Relaxed crystal structures

Sc2RuIn (P4/mmm), relaxed in PBE:
{"group": "P4/mmm", "cell": {"a": 3.3, "c": 7.218}, "sites": [["Sc", "2g", 0, 0, 0.2103], ["Ru", "1c", 0.5, 0.5, 0], ["In", "1d", 0.5, 0.5, 0.5]]}

ScRu2B3 (Cmcm), relaxed in PBE:
{"group": "Cmcm", "cell": {"a": 3.025, "b": 15.408, "c": 5.476}, "sites": [["Ru", "4a", 0, 0, 0], ["Ru", "4c", 0, 0.1618, 0.25], ["Sc", "4c", 0, 0.3725, 0.25], ["B", "4c", 0, 0.5502, 0.25], ["B", "8f", 0, 0.2443, 0.5923]]}

ScRuB4 (Cmmm), relaxed in PBE:
{"group": "Cmmm", "cell": {"a": 7.214, "b": 9.166, "c": 3.437}, "sites": [["Sc", "4i", 0, 0.2996, 0], ["Ru", "4g", 0.186, 0, 0], ["B", "4j", 0, 0.0939, 0.5], ["B", "4h", 0.3798, 0, 0.5], ["B", "8q", 0.2228, 0.16, 0.5]]}

Sc2RuB6 (Pmma), relaxed in PBE:
{"group": "Pmma", "cell": {"a": 5.997, "b": 3.485, "c": 8.263}, "sites": [["Sc", "2a", 0, 0, 0], ["Sc", "2e", 0.25, 0, 0.6381], ["Ru", "2e", 0.25, 0, 0.2841], ["B", "2f", 0.25, 0.5, 0.098], ["B", "2f", 0.25, 0.5, 0.877], ["B", "4j", 0.0117, 0.5, 0.2175], ["B", "4j", 0.0955, 0.5, 0.4205]]}

Sc2RuB6 (P6/mmm), relaxed in PBE:
{"group": "P6/mmm", "cell": {"a": 5.299, "c": 3.444}, "sites": [["Ru", "1a", 0, 0, 0], ["Sc", "2c", "1/3", "2/3", 0], ["B", "6k", 0.3292, 0, 0.5]]}

Sc2RuB6 (Cmmm), relaxed in PBE:
{"group": "Cmmm", "cell": {"a": 16.615, "b": 5.984, "c": 3.476}, "sites": [["Sc", "4i", 0, 0.2569, 0], ["Sc", "4g", 0.3191, 0, 0], ["Ru", "4g", 0.1418, 0, 0], ["B", "4h", 0.0523, 0, 0.5], ["B", "4h", 0.439, 0, 0.5], ["B", "8q", 0.1093, 0.242, 0.5], ["B", "8q", 0.2101, 0.1563, 0.5]]}

Sc2RuB6 (P2/m), relaxed in PBE:
{"group": "P2/m", "cell": {"a": 5.654, "b": 3.479, "c": 8.965, "beta": 98.3}, "sites": [["Sc", "2m", 0.2324, 0, 0.4194], ["Sc", "2m", 0.6794, 0, 0.2043], ["Ru", "2m", 0.1722, 0, 0.1131], ["B", "2n", 0.104, 0.5, 0.9378], ["B", "2n", 0.3818, 0.5, 0.0453], ["B", "2n", 0.352, 0.5, 0.2432], ["B", "2n", 0.0264, 0.5, 0.2478], ["B", "2n", 0.8947, 0.5, 0.4113], ["B", "2n", 0.5656, 0.5, 0.4095]]}
